Relaxed surfaces of Cs2GeF2Cl2 (Pnma)

Miller indices refer to the conventional cell with roughly a = 9.4 Å, b = 16.3 Å, c = 4.7 Å. A slab's termination, or an adsorbate's site, needn't be the most stable one. Unless it was free, the lattice is the bulk crystal's, which may come from another functional.

A (010) slab (8 Cl, 8 Cs, 8 F and 4 Ge atoms), relaxed in r2SCAN+rVV10:
28
Lattice="4.8814 0 0 0 9.748 0 0 0 29.9764" pbc="T T F"
Cl 3.655 3.684 8.19
Cl 3.667 8.558 8.19
Cs 1.17 1.262 8.755
Cs 1.271 6.135 8.755
F 3.367 1.953 10.826
F 0.508 3.642 10.829
Ge 3.55 3.786 10.83
F 3.955 6.827 10.826
F 1.933 8.516 10.829
Ge 3.772 8.66 10.83
Cs 1.184 1.222 13.004
Cs 1.256 6.096 13.004
Cl 3.671 3.636 13.55
Cl 3.651 8.51 13.55
Cl 1.23 1.238 16.426
Cl 1.21 6.112 16.426
Cs 3.625 3.652 16.973
Cs 3.697 8.526 16.973
Ge 1.109 1.088 19.146
F 2.949 1.232 19.148
Ge 1.331 5.962 19.146
F 4.373 6.106 19.148
F 0.926 2.921 19.15
F 1.514 7.795 19.15
Cs 3.61 3.612 21.221
Cs 3.712 8.486 21.221
Cl 1.214 1.19 21.786
Cl 1.227 6.064 21.786

A (010) slab (8 Cl, 8 Cs, 8 F and 4 Ge atoms), relaxed in r2SCAN+rVV10:
28
Lattice="4.8814 0 0 0 9.748 0 0 0 32.8351" pbc="T T F"
F 3.634 1.923 8.452
Ge 3.787 3.717 8.472
F 0.728 3.653 8.65
Cs 1.203 1.07 10.224
Cs 1.198 6.219 10.39
Cl 3.638 8.468 10.814
Cl 3.56 3.737 10.885
Cl 1.199 1.273 13.709
Cl 1.191 6.069 13.761
Cs 3.677 8.525 14.224
Cs 3.595 3.653 14.377
Ge 1.111 1.109 16.373
F 2.949 1.228 16.372
F 0.951 2.942 16.417
F 1.49 7.816 16.418
Ge 1.33 5.983 16.462
F 4.373 6.102 16.463
Cs 3.728 8.527 18.458
Cs 3.645 3.651 18.611
Cl 1.25 1.195 19.074
Cl 1.242 6.147 19.126
Cl 3.762 8.611 21.95
Cl 3.684 3.594 22.022
Cs 1.242 1.345 22.446
Cs 1.238 5.944 22.612
F 1.713 8.527 24.185
F 3.688 6.797 24.383
Ge 3.535 8.591 24.363

A (201) slab (24 Cl, 24 Cs, 24 F and 12 Ge atoms), relaxed in r2SCAN+rVV10 with the first 28 atoms held:
84
Lattice="13.7962 0 0 0 16.4551 0 0 0 26.1155" pbc="T T F"
F 9.306 12.341 11.639
F 4.642 12.341 11.813
F 1.234 4.114 11.853
F 2.019 12.341 12.027
Ge 6.887 4.114 12.911
Cs 10.365 1.998 13.027
Cs 10.365 6.229 13.027
Cl 3.426 9.657 13.041
Cl 10.317 9.657 13.047
Cs 6.916 10.226 13.027
Cs 6.916 14.457 13.027
Cl 3.426 15.026 13.041
Cl 10.317 15.026 13.047
Cl 0.004 1.429 13.068
Cl 6.895 1.429 13.075
Cs 3.405 1.998 13.089
Ge 13.637 4.114 13.06
Cs 3.405 6.229 13.089
Cl 0.004 6.798 13.068
Cl 6.895 6.798 13.075
Cs 13.752 10.226 13.088
Ge 10.481 12.341 13.056
Cs 13.752 14.457 13.088
Ge 3.434 12.341 13.204
F 8.302 4.114 14.088
F 5.679 4.114 14.303
F 9.087 12.341 14.262
F 1.015 4.114 14.476
F 12.269 12.341 8.519
F 8.226 12.341 8.557
F 5.126 4.114 8.653
F 5.464 12.341 8.66
Ge 10.36 4.114 9.331
Ge 3.487 4.114 9.452
Cs 10.308 10.214 9.5
Ge 0.03 12.341 9.457
Cs 10.308 14.469 9.5
Cl 3.545 1.438 9.629
Cl 10.438 1.472 9.566
Cl 3.545 6.789 9.629
Cl 10.438 6.755 9.566
Cl 6.883 9.628 9.64
Cl 13.773 9.676 9.639
Cl 13.773 15.007 9.639
Cl 6.883 15.054 9.64
Cs 0.114 1.859 9.711
Cs 6.944 1.915 9.676
Cs 6.944 6.312 9.676
Cs 0.114 6.368 9.711
Cs 3.491 10.209 9.665
Cs 3.491 14.474 9.665
Ge 6.897 12.341 9.797
F 11.921 4.114 10.305
F 9.287 4.114 10.83
F 12.865 12.341 11.021
F 4.296 4.114 11.096
F 6.025 12.341 15.019
F 11.252 4.114 15.094
F 1.034 12.341 15.285
F 12.196 12.341 15.81
Ge 3.424 4.114 16.319
Cs 3.377 10.143 16.44
Cs 10.207 10.087 16.405
Cs 3.377 14.54 16.44
Cs 10.207 14.596 16.405
Cl 3.438 1.401 16.476
Cl 10.345 1.448 16.476
Cs 6.83 1.982 16.45
Cs 6.83 6.246 16.45
Cl 3.438 6.827 16.476
Cl 10.345 6.779 16.476
Cl 6.776 9.666 16.487
Cl 13.679 9.7 16.55
Cl 6.776 15.017 16.487
Cl 13.679 14.983 16.55
Cs 0.013 1.986 16.615
Cs 0.013 6.241 16.615
Ge 10.291 4.114 16.659
Ge 6.834 12.341 16.663
Ge 13.757 12.341 16.785
F 4.857 4.114 17.455
F 5.195 12.341 17.463
F 2.095 4.114 17.559
F 11.848 4.114 17.596

A (111) slab (24 Cl, 24 Cs, 24 F and 12 Ge atoms), relaxed in r2SCAN+rVV10:
84
Lattice="10.9019 0 0 2.1857 17.0242 0 0 0 28.9911" pbc="T T F"
Cl 7.754 13.829 8.173
Cs 4.957 9.063 8.35
F 7.45 2.364 8.552
Ge 9.263 2.594 8.613
Cl 1.861 8.12 9.02
Cs 7.901 16.964 9.105
F 10.877 10.692 9.156
Cs 4.812 13.129 9.31
Cl 9.099 4.799 9.435
F 3.701 2.216 9.491
Ge 1.745 10.656 9.542
Cs 9.489 8.238 10.116
F 9.318 1.869 10.304
F 6.895 10.496 10.264
Cl 4.812 16.29 10.281
Cs 5.804 4.113 10.4
Cl 12.546 13.22 10.543
Ge 2.521 1.911 10.841
Cl 6.123 7.448 10.935
Cs 9.24 12.554 10.886
F 4.447 10.269 11.111
F 1.365 10.172 11.266
Cs 12.584 16.404 11.572
Cl 2.696 4.419 11.667
Ge 6.122 10.127 11.89
F 3.925 1.575 11.987
Cl 9.192 15.797 12.168
Cs 2.837 7.744 12.387
Cl 6.025 12.634 12.44
Cs 10.366 3.642 12.564
Ge 6.997 1.333 12.717
F 8.996 9.849 12.724
Cl 10.393 6.996 13.147
F 8.652 1.126 13.498
Cs 2.758 11.822 13.496
Cs 5.934 15.981 13.509
Cl 7.024 3.91 13.606
F 1.351 1.037 13.724
Ge 10.504 9.675 13.756
F 6.174 0.911 14.308
Cs 7.131 7.266 14.321
Cl 10.283 12.232 14.37
Cl 2.779 15.102 14.621
Cs 3.745 3.044 14.67
F 4.701 9.399 14.683
Ge 0.371 0.635 15.235
F 9.524 9.273 15.267
Cl 3.851 6.4 15.385
F 2.224 9.184 15.493
Cs 7.128 11.353 15.483
Cs 10.303 15.512 15.495
Cl 0.483 3.313 15.844
F 1.88 0.461 16.267
Ge 3.878 8.977 16.274
Cs 11.411 6.668 16.428
Cs 8.038 2.566 16.604
Cl 7.036 14.7 16.551
Cl 3.869 11.537 16.823
F 6.95 8.735 17.004
Ge 4.753 0.183 17.101
Cl 8.18 5.891 17.324
Cs 11.379 10.93 17.419
F 9.51 0.138 17.725
F 6.428 0.041 17.88
Cl 4.752 2.862 18.056
Ge 8.355 8.399 18.15
Cs 3.821 14.78 18.105
Cl 11.417 14.114 18.448
Cs 5.071 6.197 18.591
F 1.558 8.44 18.688
Cl 8.249 11.044 18.71
F 6.166 16.838 18.727
Cs 1.386 2.072 18.875
Ge 11.316 16.678 19.449
F 7.174 8.093 19.5
Cl 1.777 5.511 19.556
Cs 8.249 14.205 19.681
F 2.184 16.642 19.835
Cs 5.16 10.37 19.886
Cl 9.015 2.19 19.971
Ge 1.613 7.716 20.378
F 3.425 7.946 20.439
Cs 5.919 1.247 20.641
Cl 5.307 13.505 20.818
